Relaxed structures from a DFT study of the reaction P=O + NH3 → P(NH2)-OH of one molecule with one P=O bond in phosphosilicate glass with one P to eight Si (modelled as Si32P4O74)

They can include metastable forms, forms that only their symmetry keeps from distorting, and reference structures, such as a clean host or a free molecule. Many lattices were held, and may come from another functional. Learned potentials proposed many of the starting structures, and made any amorphous part.

A cell of the film after the reaction (3 H, 1 N, 74 O, 4 P and 32 Si atoms), relaxed in r2SCAN+rVV10:
114
Lattice="11.4814 -0.0971 -0.2241 -0.0976 11.6864 0.1578 -0.2229 0.1594 11.5289" pbc="T T T"
O 10.348 3.399 -0.142
Si 5.21 1.034 -0.009
O 9.032 8.317 -0.044
Si 3.497 8.189 0.17
O 7.77 3.645 0.26
Si 11.319 2.236 0.378
Si 9.206 4.392 0.425
O 10.549 0.821 0.519
O 8.299 10.852 0.914
O 2.212 0.197 0.991
H 8.192 1.706 1.133
O 4.291 7.103 1.126
P 5.861 7.068 1.066
O 3.049 9.422 1.076
O 1.426 5.014 1.188
O 6.484 8.38 1.184
O 0.377 8.209 1.276
O 10.486 10.294 1.31
O 5.417 1.076 1.603
P 9.533 11.618 1.658
N 8.673 1.302 1.935
O 9.482 4.829 1.939
Si 2.53 10.597 2.038
O 0.426 2.809 2.062
P 1.428 4.016 2.242
O 6.321 6.106 2.192
Si -0.073 9.349 2.334
O 2.786 3.257 2.445
H 7.933 1.047 2.589
O 5.305 3.855 2.923
O 1.268 10.086 2.891
Si 4.945 0.446 3.025
O 3.726 10.995 3.035
O 9.948 11.411 3.203
O 10.669 8.503 3.305
Si 9.239 4.837 3.531
Si 6.207 5.082 3.456
H 9.793 0.479 3.603
Si 3.978 3.183 3.554
O 1.038 4.571 3.659
O 7.678 4.582 3.837
O 4.314 1.653 3.913
O 6.101 11.461 3.944
O 10.138 3.668 4.202
O 9.67 6.25 4.157
Si 10.594 7.509 4.551
Si 0.221 3.774 4.833
O 3.519 4.041 4.838
O 5.496 5.719 4.771
O 0.824 2.272 4.935
O 3.095 6.724 5.103
O 7.84 9.871 5.18
O 0.544 7.076 5.275
Si 6.931 11.196 5.288
O 7.881 0.853 5.395
Si 4.04 5.461 5.459
O 9.946 8.336 5.766
O 10.373 0.966 5.889
O 2.007 9.098 5.861
Si 1.942 7.482 5.963
Si 0.482 1.338 6.228
O 0.4 4.481 6.277
Si 8.573 8.952 6.307
O 1.181 11.643 6.259
Si 8.934 1.381 6.497
O 6.014 11.038 6.626
O 8.743 2.958 6.73
O 7.599 7.725 6.715
O 3.615 11.008 6.727
Si 2.09 10.417 6.764
O 3.976 5.22 7.059
O 4.829 8.799 7.111
P 4.859 10.245 7.299
O 2.084 6.973 7.512
O 0.791 2.243 7.559
O 8.378 5.346 7.643
O 8.954 9.868 7.572
Si 0.509 3.846 7.786
O 8.781 0.678 7.949
Si 8.952 3.896 8.039
Si 7.675 6.76 8.001
Si 2.881 5.713 8.177
O 10.564 3.953 8.333
O 1.734 10.02 8.286
O 1.762 4.569 8.516
O 11.041 11.264 8.51
O 6.218 6.522 8.635
Si 9.441 11.013 8.588
O 4.948 10.728 8.777
O 8.6 7.531 9.068
O 8.085 3.275 9.273
Si 0.895 10.778 9.44
O 3.78 6.024 9.502
Si 5.362 5.843 9.807
O 1.924 0.275 9.858
O 5.707 4.269 9.897
O 9.137 10.674 10.109
O 10.896 7.295 10.255
Si 5.222 10.148 10.283
Si 6.899 3.299 10.384
O 6.776 9.817 10.397
Si 9.298 7.298 10.49
O 4.273 8.864 10.532
O 0.52 9.771 10.622
O 6.226 1.864 10.72
O 8.875 5.85 11.024
O 1.989 7.644 11.047
O 3.575 1.902 11.117
O 0.886 2.298 11.148
Si 2.099 1.219 11.153
O 5.88 6.469 11.243
Si 0.515 8.273 11.243
Si 8.18 9.944 11.192
O 4.79 11.322 11.286

A cell of the film with the gas or its products, at a minimum along the reaction's path (3 H, 1 N, 74 O, 4 P and 32 Si atoms), relaxed in r2SCAN+rVV10:
114
Lattice="12.1253 0.0608 -0.2685 0.059 11.2453 0.1404 -0.2671 0.1407 11.6367" pbc="T T T"
Si 5.869 1.336 -0.084
O 11.452 3.668 0.134
O 2.575 4.078 0.054
O 3.166 10.514 0.173
Si 11.252 7.372 0.346
O 5.071 8.788 0.311
Si 9.104 9.608 0.32
Si 6.438 7.926 0.359
O 7.189 2.019 0.599
O 7.663 8.941 0.636
O 5.486 0.07 0.849
Si 3.55 3.116 0.883
Si 4.475 10.105 1.01
O 0.969 0.107 1.282
H 0.157 9.505 1.41
O 6.269 6.784 1.477
N 12.06 8.674 1.583
O 2.722 1.997 1.694
O 9.621 10.301 1.681
O 10.813 6.502 1.76
O 4.324 4.031 1.966
Si 7.623 2.292 2.146
H 0.805 8.178 2.19
Si 1.579 1.12 2.402
O 8.495 3.648 2.376
H 11.461 8.897 2.389
O 4.145 9.78 2.545
O 1.596 6.497 2.636
O 8.532 1.122 2.759
O 0.367 1.985 3
O 6.248 2.527 2.998
Si 5.996 6.704 3.063
Si 9.188 10.879 3.123
Si 5.268 3.792 3.243
P 10.483 6.786 3.24
O 6.092 5.162 3.507
O 4.575 7.376 3.525
O 2.276 0.328 3.611
O 9.412 5.758 3.648
O 10.129 8.154 3.601
Si 9.209 4.138 3.737
O 7.174 7.537 3.776
O 7.986 10.075 3.81
O 10.683 3.528 3.884
O 1.101 4.312 3.853
P 1.136 5.856 3.857
Si 4.329 8.946 3.914
O 11.8 6.33 4.055
O 10.509 10.895 4.052
Si 0.093 3.044 4.163
O 4.371 3.53 4.561
Si 7.198 8.933 4.589
O 5.648 9.427 4.736
O 3.014 9.262 4.806
O 8.336 3.807 5.054
O 2.043 6.268 5.079
Si 2.274 10.688 5.093
O 0.735 10.432 5.479
Si 11.271 10.68 5.457
O 0.476 2.46 5.611
O 7.87 8.631 6.011
O 3.001 0.234 6.116
Si 4.597 3.828 6.131
O 10.901 0.763 6.191
O 10.795 9.406 6.322
O 6.115 4.265 6.445
Si 7.731 4.423 6.436
O 8.209 5.97 6.476
O 3.647 5.1 6.567
P 2.201 5.696 6.565
Si 11.767 2.046 6.651
O 4.133 2.522 6.92
O 1.114 4.814 6.953
Si 8.104 7.459 7.094
O 10.77 3.16 7.25
Si 3.853 0.968 7.261
O 2.341 7.018 7.372
O 5.246 0.215 7.518
O 8.273 3.612 7.733
O 9.412 7.883 7.932
Si 10.516 9.061 7.877
O 6.822 7.429 8.045
O 0.641 1.51 8.077
O 7.682 0.205 8.321
Si 9.668 3.178 8.439
O 11.82 8.506 8.632
O 3.068 0.934 8.674
O 10.115 10.415 8.654
O 4.411 7.675 8.766
Si 2.897 7.238 8.915
Si 6.231 11.194 8.949
Si 1.799 1.809 9.144
Si 9.043 0.207 9.192
O 9.602 1.729 9.17
O 2.153 3.37 9.218
Si 5.907 8.05 9.183
O 6.065 9.647 9.384
O 10.046 4.314 9.534
O 2.708 5.851 9.693
O 2.124 8.421 9.662
O 5.86 0.96 10.043
Si 1.83 4.603 10.205
O 0.251 4.975 10.159
Si 0.618 8.636 10.201
O 1.361 1.342 10.621
O 6.327 7.338 10.571
P 11.025 4.772 10.684
O 0.503 10.138 10.813
O 8.759 10.913 10.827
O 10.474 6.167 11.038
O 0.271 7.604 11.382
O 4.363 2.528 11.545
O 9.844 8.581 11.485
Si 1.408 11.217 11.594

A cell of the film with the gas or its products, at a minimum along the reaction's path (3 H, 1 N, 74 O, 4 P and 32 Si atoms), relaxed in r2SCAN+rVV10:
114
Lattice="12.1253 0.0608 -0.2685 0.059 11.2453 0.1404 -0.2671 0.1407 11.6367" pbc="T T T"
O 11.218 3.666 0.042
O 2.466 4.065 0.03
Si 10.975 7.204 0.076
Si 9.069 9.686 0.327
Si 6.43 8.022 0.364
O 5.017 8.809 0.372
O 3.008 10.433 0.35
O 5.412 0.132 0.605
O 7.148 2.064 0.575
O 7.63 9.049 0.71
Si 3.527 3.143 0.813
Si 4.446 10.174 1.013
O 0.832 0.268 1.334
O 6.288 6.818 1.424
O 2.784 1.975 1.633
O 10.851 6.635 1.589
O 9.653 10.415 1.624
H 1.859 6.357 1.772
O 4.328 4.069 1.863
Si 7.598 2.32 2.123
O 8.492 3.662 2.316
Si 1.547 1.271 2.399
O 1.807 5.651 2.436
O 4.349 10 2.609
O 8.497 1.147 2.749
O 0.481 2.313 2.974
O 6.226 2.584 2.978
Si 5.966 6.761 3.008
H 2.001 8.102 2.962
P 10.435 6.892 3.075
Si 9.184 10.906 3.087
Si 5.213 3.833 3.183
N 1.078 7.759 3.216
O 9.334 5.847 3.373
O 4.561 7.519 3.418
O 10.05 8.254 3.401
O 5.99 5.226 3.467
O 2.201 0.427 3.601
Si 9.205 4.237 3.646
O 7.947 10.087 3.699
P 1.114 6.141 3.792
O 7.149 7.543 3.757
O 10.667 3.632 3.889
O 11.649 6.313 3.892
H 0.697 8.412 3.899
Si 4.421 9.078 3.931
O 10.452 10.88 4.081
Si 0.122 3.256 4.231
O 1.067 4.557 4.231
O 4.28 3.564 4.476
Si 7.255 8.942 4.554
O 3.082 9.39 4.777
O 5.717 9.42 4.837
O 8.288 3.999 4.958
O 1.983 6.515 5.111
Si 2.246 10.761 5.057
O 0.723 10.364 5.405
Si 11.265 10.611 5.444
O 0.44 2.438 5.595
O 8.035 8.647 5.919
Si 4.478 3.91 6.042
O 2.91 0.311 6.112
O 10.913 0.672 6.202
O 6.016 4.287 6.343
O 10.865 9.32 6.344
Si 7.623 4.478 6.357
O 3.592 5.222 6.471
P 2.149 5.839 6.538
Si 11.742 1.99 6.613
O 8.035 6.024 6.585
O 3.961 2.644 6.871
O 1.083 4.968 7.007
O 10.685 3.088 7.133
Si 8.046 7.551 7.1
Si 3.784 1.08 7.214
O 5.234 0.413 7.407
O 2.334 7.13 7.414
O 8.164 3.558 7.584
Si 10.51 9.017 7.894
O 6.717 7.792 7.958
O 9.366 7.876 7.969
O 0.577 1.479 8.087
Si 9.548 3.097 8.272
O 7.683 11.265 8.376
O 10.113 10.394 8.629
O 3.053 0.963 8.655
O 11.749 8.441 8.754
O 4.35 7.643 8.914
Si 6.15 11.303 8.866
O 9.459 1.683 9.046
Si 2.82 7.247 8.981
Si 1.742 1.763 9.149
O 2.038 3.337 9.208
Si 5.807 8.229 9.187
Si 9.031 11.389 9.257
O 9.957 4.234 9.354
O 5.733 9.833 9.399
O 2.593 5.83 9.69
O 2.041 8.372 9.827
O 5.938 1.171 9.902
O 0.136 4.96 10.134
Si 1.725 4.573 10.173
Si 0.532 8.641 10.324
P 10.868 4.688 10.525
O 6.409 7.554 10.53
O 1.346 1.273 10.625
O 10.236 6.106 10.776
O 8.697 10.915 10.771
O 0.389 10.133 10.914
Si 5.588 1.588 11.427
O 4.341 2.632 11.419
O 0.107 7.634 11.547
O 9.767 8.614 11.466
Si 1.287 11.215 11.705

A cell of the film after the reaction (3 H, 1 N, 74 O, 4 P and 32 Si atoms), relaxed in r2SCAN+rVV10:
114
Lattice="12.1253 0.0608 -0.2685 0.059 11.2453 0.1404 -0.2671 0.1407 11.6367" pbc="T T T"
O 11.492 3.552 -0.017
O 2.526 4.186 -0.003
Si 10.981 7.346 0.162
Si 6.399 8.037 0.35
Si 9.08 9.693 0.261
O 3.1 10.559 0.304
O 5.012 8.855 0.435
O 7.148 2.191 0.555
O 7.635 9.045 0.589
O 5.501 0.172 0.701
Si 3.488 3.191 0.834
Si 4.481 10.241 1.051
O 0.872 0.19 1.35
O 6.327 6.878 1.466
H 2.048 6.366 1.591
O 9.678 10.258 1.641
O 2.606 2.126 1.658
H 0.298 4.406 1.781
O 10.772 7.42 1.761
O 4.311 4.072 1.908
Si 7.654 2.375 2.099
O 0.133 5.254 2.234
O 8.594 3.68 2.348
Si 1.493 1.237 2.421
O 8.536 1.134 2.606
N 2.144 6.456 2.592
O 4.293 10.067 2.634
O 0.294 2.126 3.028
O 6.298 2.645 2.977
Si 6.005 6.82 3.048
H 2.992 6.868 2.965
Si 9.194 10.898 3.048
Si 5.251 3.862 3.201
O 9.572 5.863 3.267
P 10.515 7.092 3.255
O 4.599 7.589 3.447
O 5.994 5.276 3.468
P 1.048 5.753 3.534
O 2.235 0.486 3.629
Si 9.284 4.308 3.668
O 7.929 10.131 3.673
O 7.172 7.581 3.841
O 11.908 6.637 3.852
O 9.994 8.224 3.998
Si 4.387 9.149 3.954
O 10.696 3.645 4.052
O 1.189 4.302 4.137
O 10.447 10.926 4.058
Si 0.096 3.097 4.297
O 4.358 3.564 4.509
Si 7.243 9.022 4.584
O 3.043 9.428 4.803
O 5.699 9.505 4.827
O 1.962 6.385 4.915
O 8.315 4.16 4.954
Si 2.233 10.818 5.094
O 0.698 10.511 5.461
Si 11.226 10.687 5.452
O 0.472 2.379 5.686
O 7.964 8.823 5.994
O 2.931 0.375 6.13
Si 4.519 3.977 6.067
O 10.791 0.765 6.18
O 6.058 4.389 6.373
Si 7.662 4.624 6.367
O 3.588 5.267 6.426
P 2.105 5.852 6.367
O 10.843 9.435 6.398
O 8.071 6.174 6.558
Si 11.708 1.983 6.69
O 4.028 2.707 6.913
O 1.071 4.955 6.873
Si 8.028 7.681 7.126
Si 3.789 1.147 7.244
O 10.762 3.16 7.254
O 2.252 7.155 7.263
O 5.214 0.433 7.462
O 8.249 3.75 7.61
Si 10.48 9.148 7.941
O 6.693 7.807 7.991
O 9.313 8.033 8.029
O 0.516 1.374 8.148
Si 9.587 3.241 8.352
O 7.678 11.347 8.436
O 3.03 1.063 8.674
O 4.278 7.765 8.745
O 10.131 10.541 8.683
Si 2.775 7.265 8.817
O 11.702 8.507 8.768
Si 6.141 11.335 8.914
O 9.413 1.826 9.113
Si 8.968 0.271 9.168
Si 1.681 1.788 9.173
O 1.859 3.38 9.197
Si 5.733 8.256 9.17
O 5.751 9.856 9.446
O 10.005 4.366 9.469
O 2.648 5.829 9.531
O 2.001 8.325 9.753
O 5.899 1.199 9.949
Si 1.735 4.662 10.136
O 0.171 5.183 10.201
Si 0.532 8.669 10.302
O 6.219 7.509 10.525
P 10.975 4.738 10.627
O 1.337 1.343 10.675
O 8.714 11.048 10.833
O 0.476 10.173 10.867
O 10.289 6.038 11.181
O 9.745 8.66 11.249
Si 5.591 1.63 11.475
O 4.288 2.608 11.483
O 0.1 7.721 11.567
Si 1.338 11.244 11.697

A cell of the film with the gas or its products, at a minimum along the reaction's path (3 H, 1 N, 74 O, 4 P and 32 Si atoms), relaxed in r2SCAN+rVV10:
114
Lattice="12.1253 0.0608 -0.2685 0.059 11.2453 0.1404 -0.2671 0.1407 11.6367" pbc="T T T"
O 10.106 8.422 -0.109
O 11.189 3.552 0.064
O 2.502 3.973 0.089
Si 11.085 7.174 0.107
O 3.123 10.407 0.194
Si 6.53 7.996 0.342
O 5.113 8.766 0.327
Si 9.155 9.656 0.357
O 7.217 1.995 0.622
O 5.484 0.075 0.666
O 7.709 9.029 0.732
Si 3.589 3.069 0.852
Si 4.497 10.109 0.967
O 0.972 0.13 1.314
O 6.385 6.764 1.372
O 9.728 10.406 1.645
O 2.854 1.911 1.697
O 11.081 6.676 1.656
O 4.394 4.023 1.875
Si 7.672 2.297 2.157
O 8.551 3.666 2.308
Si 1.633 1.128 2.407
O 4.273 9.89 2.541
O 1.743 6.504 2.629
O 8.604 1.156 2.793
O 0.485 2.112 2.951
O 6.303 2.555 3.017
Si 6.064 6.719 2.961
P 10.61 6.916 3.119
Si 9.269 10.902 3.11
Si 5.297 3.815 3.187
O 6.12 5.186 3.43
O 9.541 5.833 3.392
O 4.653 7.425 3.386
O 10.174 8.258 3.444
O 2.272 0.338 3.644
Si 9.291 4.231 3.627
O 7.248 7.533 3.684
O 8.027 10.087 3.712
O 10.745 3.591 3.85
P 1.223 5.942 3.855
Si 4.416 8.973 3.86
O 1.153 4.397 3.958
O 11.867 6.456 3.983
O 10.548 10.886 4.085
Si 0.159 3.102 4.161
O 4.34 3.593 4.47
Si 7.284 8.926 4.505
O 5.735 9.39 4.72
O 3.105 9.256 4.763
O 8.383 4.001 4.939
O 2.048 6.398 5.125
Si 2.314 10.642 5.085
O 0.791 10.317 5.478
Si 11.332 10.583 5.457
O 0.503 2.418 5.577
O 8.021 8.621 5.894
Si 4.56 3.864 6.046
O 3.019 0.181 6.132
O 10.987 0.654 6.214
O 6.101 4.228 6.327
Si 7.705 4.449 6.346
O 10.86 9.302 6.33
O 3.675 5.168 6.52
Si 11.825 1.965 6.618
P 2.225 5.755 6.574
O 8.101 5.999 6.571
O 4.002 2.581 6.815
O 1.152 4.849 6.951
Si 8.062 7.53 7.074
Si 3.862 1.022 7.205
O 10.79 3.065 7.174
O 5.336 0.418 7.41
O 2.375 7.036 7.448
O 8.264 3.515 7.543
O 6.715 7.723 7.915
Si 10.534 9 7.883
O 9.36 7.888 7.968
O 0.7 1.459 8.054
Si 9.62 3.072 8.285
O 7.754 11.212 8.413
O 10.191 10.38 8.639
O 3.147 0.949 8.66
O 11.785 8.395 8.704
Si 6.215 11.261 8.878
Si 2.867 7.19 9.018
O 4.408 7.536 8.975
Si 1.834 1.75 9.147
O 9.52 1.662 9.066
O 2.111 3.328 9.233
Si 5.853 8.18 9.17
O 5.747 9.784 9.344
Si 9.105 11.362 9.281
O 9.994 4.225 9.372
O 2.59 5.808 9.768
O 2.089 8.374 9.765
O 6.003 1.085 9.948
Si 1.767 4.522 10.245
O 0.169 4.871 10.211
H 7.577 5.373 10.183
Si 0.577 8.618 10.265
N 7.114 4.529 10.518
O 6.544 7.561 10.499
O 1.396 1.259 10.613
P 10.893 4.618 10.578
O 0.444 10.115 10.843
O 8.797 10.878 10.796
O 10.288 6.039 10.884
H 7.826 3.988 11.006
H 6.467 4.849 11.239
Si 5.656 1.523 11.465
O 4.4 2.558 11.46
O 0.169 7.613 11.481
Si 1.378 11.16 11.641

A cell of the film with the gas or its products, at a minimum along the reaction's path (3 H, 1 N, 74 O, 4 P and 32 Si atoms), relaxed in r2SCAN+rVV10:
114
Lattice="12.1253 0.0608 -0.2685 0.059 11.2453 0.1404 -0.2671 0.1407 11.6367" pbc="T T T"
O 10.16 8.433 -0.112
O 11.349 3.56 0.101
O 2.568 4.015 0.144
Si 11.145 7.196 0.147
O 3.196 10.44 0.224
Si 6.561 7.963 0.386
O 5.153 8.751 0.391
Si 9.196 9.65 0.371
O 7.246 2.058 0.638
O 5.565 0.062 0.712
O 7.756 8.998 0.722
Si 3.629 3.085 0.912
Si 4.555 10.11 1.013
O 1.034 0.116 1.357
O 6.433 6.754 1.442
O 2.882 1.932 1.745
O 11.129 6.741 1.708
O 9.768 10.371 1.678
O 4.448 4.023 1.935
Si 7.723 2.323 2.178
O 8.603 3.685 2.359
Si 1.677 1.125 2.451
O 4.317 9.901 2.586
O 1.799 6.519 2.667
O 8.649 1.157 2.773
O 0.516 2.093 2.991
Si 6.108 6.718 3.029
O 6.363 2.559 3.059
Si 9.307 10.906 3.13
P 10.667 6.936 3.179
Si 5.346 3.808 3.25
O 9.598 5.847 3.428
O 4.699 7.434 3.443
O 6.155 5.186 3.507
O 10.234 8.268 3.547
O 2.335 0.35 3.686
Si 9.354 4.246 3.673
O 7.294 7.535 3.747
O 8.063 10.096 3.737
O 10.808 3.605 3.877
P 1.282 5.94 3.886
Si 4.465 8.984 3.908
O 1.215 4.392 3.962
O 11.927 6.448 4.022
O 10.574 10.914 4.123
Si 0.216 3.105 4.188
O 4.383 3.556 4.524
Si 7.333 8.94 4.549
O 3.156 9.268 4.813
O 5.783 9.406 4.764
O 8.482 4.006 5.007
Si 2.358 10.652 5.124
O 2.105 6.376 5.162
O 0.83 10.326 5.488
Si 11.375 10.602 5.485
O 0.563 2.433 5.609
O 8.078 8.651 5.937
Si 4.627 3.845 6.098
O 3.041 0.195 6.183
O 11.057 0.671 6.255
O 6.18 4.19 6.313
Si 7.765 4.467 6.389
O 10.912 9.325 6.364
Si 11.877 1.997 6.649
O 3.734 5.148 6.552
P 2.285 5.728 6.609
O 8.13 6.025 6.595
O 4.103 2.56 6.892
O 1.217 4.814 6.983
Si 8.119 7.552 7.111
O 10.819 3.093 7.176
Si 3.902 1.002 7.266
O 5.347 0.337 7.489
O 2.416 7.009 7.483
O 8.312 3.575 7.639
Si 10.587 9.013 7.915
O 6.795 7.771 7.973
O 9.432 7.884 7.991
O 0.736 1.535 8.115
Si 9.694 3.099 8.328
O 7.801 11.284 8.451
O 3.173 0.952 8.714
O 11.835 8.417 8.742
O 10.223 10.389 8.671
O 4.44 7.658 8.941
Si 6.271 11.26 8.949
Si 2.931 7.211 9.037
O 9.596 1.682 9.099
Si 1.882 1.784 9.204
Si 5.915 8.182 9.224
O 2.216 3.353 9.3
H 6.551 4.066 9.274
N 5.677 4.588 9.332
Si 9.158 11.388 9.316
O 10.091 4.228 9.429
H 4.945 3.895 9.488
O 5.899 9.784 9.487
O 2.71 5.833 9.82
O 2.134 8.376 9.793
O 6.031 1.126 9.987
O 0.262 4.922 10.229
H 5.733 5.143 10.186
Si 1.857 4.563 10.293
Si 0.631 8.634 10.3
P 11.001 4.633 10.624
O 6.517 7.474 10.554
O 1.438 1.29 10.668
O 8.841 10.898 10.83
O 0.513 10.137 10.867
O 10.371 6.035 10.952
Si 5.694 1.528 11.52
O 4.418 2.539 11.517
O 0.228 7.64 11.525
Si 1.441 11.176 11.678

A cell of the film with the gas or its products, at a minimum along the reaction's path (3 H, 1 N, 74 O, 4 P and 32 Si atoms), relaxed in r2SCAN+rVV10:
114
Lattice="12.1253 0.0608 -0.2685 0.059 11.2453 0.1404 -0.2671 0.1407 11.6367" pbc="T T T"
O 11.743 3.386 -0.118
Si 11.034 7.174 0.061
O 3.08 10.475 0.124
O 2.459 4.097 0.181
Si 6.462 8.001 0.308
Si 9.097 9.671 0.299
O 5.04 8.767 0.353
H 11.115 2.955 0.484
O 5.443 0.093 0.637
O 7.113 2.099 0.629
O 7.643 9.051 0.655
Si 3.525 3.148 0.886
Si 4.431 10.142 0.929
O 0.956 0.152 1.323
O 6.376 6.768 1.344
O 11.021 6.641 1.615
O 9.665 10.461 1.575
O 2.802 1.985 1.745
O 4.389 4.074 1.883
Si 7.596 2.363 2.172
Si 1.588 1.167 2.418
O 8.45 3.735 2.387
O 4.169 9.95 2.501
O 1.728 6.538 2.628
O 8.567 1.21 2.726
O 0.388 2.143 2.902
Si 6.044 6.745 2.93
Si 9.212 10.946 3.048
O 6.242 2.579 3.066
P 10.579 6.948 3.077
Si 5.255 3.862 3.21
O 4.632 7.47 3.316
O 10.168 8.312 3.348
O 9.498 5.895 3.427
O 6.092 5.227 3.455
O 7.222 7.572 3.649
O 7.962 10.129 3.618
O 2.201 0.398 3.683
Si 9.217 4.301 3.688
O 10.674 3.631 3.825
P 1.187 5.968 3.84
Si 4.382 9.01 3.796
O 1.084 4.42 3.911
O 11.833 6.502 3.952
Si 0.088 3.133 4.133
O 10.447 10.927 4.082
Si 7.242 8.978 4.443
O 4.256 3.665 4.461
O 5.698 9.447 4.644
O 3.101 9.263 4.734
O 8.334 4.093 5.021
Si 2.222 10.589 5.04
O 2.002 6.383 5.128
O 0.715 10.07 5.23
Si 11.312 10.452 5.362
O 0.445 2.414 5.524
O 7.976 8.708 5.841
Si 4.446 3.85 6.05
O 2.771 0.115 6.191
O 11.239 0.456 6.226
O 10.791 9.203 6.256
O 5.997 4.157 6.371
Si 7.577 4.53 6.392
Si 11.74 1.937 6.538
O 3.577 5.145 6.576
P 2.12 5.729 6.583
O 7.807 6.114 6.561
O 3.841 2.537 6.725
O 10.425 2.836 6.792
O 1.036 4.812 6.892
Si 7.92 7.644 7.047
Si 3.641 1.011 7.207
O 5.105 0.397 7.466
O 2.231 7 7.469
O 8.184 3.729 7.669
Si 10.421 9.005 7.82
O 9.25 7.891 7.929
O 6.603 7.995 7.881
Si 9.584 3.075 8.145
O 0.458 1.792 8.157
O 7.576 11.28 8.392
O 10.01 10.423 8.47
O 2.904 1.053 8.642
O 11.642 8.471 8.723
O 4.288 7.651 8.889
Si 6.054 11.328 8.911
O 9.386 1.702 9.002
O 10.47 4.108 9.028
Si 2.759 7.25 9.017
Si 1.668 1.932 9.196
Si 5.722 8.287 9.17
Si 8.971 11.392 9.196
O 2.04 3.478 9.345
O 5.621 9.876 9.48
O 1.972 8.469 9.698
O 5.904 1.209 9.942
O 2.546 5.922 9.866
Si 0.477 8.695 10.251
Si 1.648 4.673 10.363
O 0.098 5.079 10.38
P 10.7 4.547 10.54
O 6.406 7.564 10.452
O 1.283 1.356 10.648
O 8.749 10.888 10.723
O 10.224 6.053 10.842
O 0.364 10.201 10.821
H 8.923 3.039 10.921
H 8.397 4.615 11.023
N 9.185 3.992 11.162
Si 5.561 1.583 11.482
O 4.298 2.598 11.478
O 0.109 7.705 11.487
O 9.774 8.566 11.51
Si 1.323 11.224 11.62

A cell of the film after the reaction (3 H, 1 N, 74 O, 4 P and 32 Si atoms), relaxed in r2SCAN+rVV10:
114
Lattice="12.1253 0.0608 -0.2685 0.059 11.2453 0.1404 -0.2671 0.1407 11.6367" pbc="T T T"
Si 5.884 1.298 -0.072
O 9.991 8.379 -0.117
Si 10.984 7.126 0.001
O 10.865 3.361 0.091
O 2.59 3.997 0.212
O 5.026 8.784 0.301
Si 9.085 9.667 0.286
Si 6.449 8.017 0.362
H 11.715 3.29 0.555
O 7.203 1.95 0.658
O 7.616 9.093 0.668
O 5.392 0.049 0.825
Si 3.656 3.058 0.92
Si 4.351 10.106 0.93
O 1 0.135 1.337
O 11.071 6.564 1.541
O 6.336 6.85 1.463
O 9.664 10.463 1.548
O 2.916 1.889 1.756
O 4.493 4.013 1.907
Si 7.688 2.309 2.182
O 8.517 3.714 2.265
Si 1.651 1.141 2.43
O 3.913 9.798 2.445
O 1.768 6.518 2.641
O 8.676 1.204 2.792
O 0.503 2.21 2.85
P 10.605 6.92 2.99
O 6.356 2.571 3.09
Si 6.046 6.783 3.053
Si 9.327 10.932 3.051
Si 5.352 3.839 3.244
O 10.218 8.298 3.209
O 9.491 5.9 3.334
O 6.132 5.239 3.5
O 4.627 7.469 3.492
Si 9.263 4.295 3.582
O 2.177 0.392 3.735
O 10.737 3.677 3.69
O 7.217 7.627 3.765
Si 4.322 9.043 3.814
O 8.137 10.127 3.753
P 1.211 5.966 3.856
O 11.831 6.468 3.902
O 10.663 10.89 3.948
O 1.151 4.42 3.974
Si 0.127 3.137 4.12
O 5.692 9.65 4.442
O 4.347 3.596 4.483
Si 7.211 9.074 4.49
O 8.399 4.037 4.916
O 3.133 9.342 4.862
O 1.977 6.441 5.155
Si 2.262 10.68 5.168
Si 11.31 10.53 5.384
O 0.336 2.394 5.519
O 0.771 10.206 5.514
O 7.701 8.829 6.003
Si 4.563 3.904 6.053
O 2.857 0.286 6.23
O 10.951 0.561 6.165
O 10.717 9.25 6.195
O 6.107 4.269 6.305
Si 7.704 4.578 6.288
O 8.003 6.168 6.3
O 3.676 5.222 6.491
Si 11.594 1.98 6.557
P 2.194 5.728 6.572
O 4.014 2.642 6.857
O 10.4 2.956 6.944
O 1.172 4.743 6.877
Si 7.899 7.599 7.027
Si 3.704 1.123 7.309
O 2.28 6.966 7.508
O 5.103 0.386 7.575
O 8.253 3.896 7.635
Si 10.406 9.025 7.77
O 9.225 7.921 7.896
O 6.603 7.528 7.97
O 0.454 1.635 8.064
Si 9.561 3.222 8.377
O 7.619 11.275 8.381
O 10.055 10.415 8.488
O 11.67 8.475 8.611
O 2.917 1.203 8.716
Si 6.112 11.192 8.929
Si 8.957 0.163 9.046
O 9.45 1.689 8.993
O 10.885 4.101 9.018
Si 2.722 7.204 9.08
O 4.287 7.46 9.069
Si 1.553 1.937 9.179
Si 5.762 8.061 9.214
O 5.74 9.672 9.331
O 1.755 3.512 9.379
O 1.973 8.492 9.679
H 8.246 4.736 10.027
O 2.299 5.94 9.955
O 5.937 0.946 10.066
N 8.902 3.962 10.126
Si 0.452 8.691 10.183
P 10.602 4.533 10.509
Si 1.57 4.625 10.519
O 1.154 1.35 10.634
O 6.443 7.468 10.561
O 8.763 10.859 10.699
H 8.518 3.307 10.808
O 10.075 6.01 10.801
O 0.333 10.16 10.841
O 0.056 4.896 11.011
O 0.034 7.636 11.346
O 4.42 2.53 11.496
Si 1.291 11.214 11.603
O 2.811 10.658 11.669
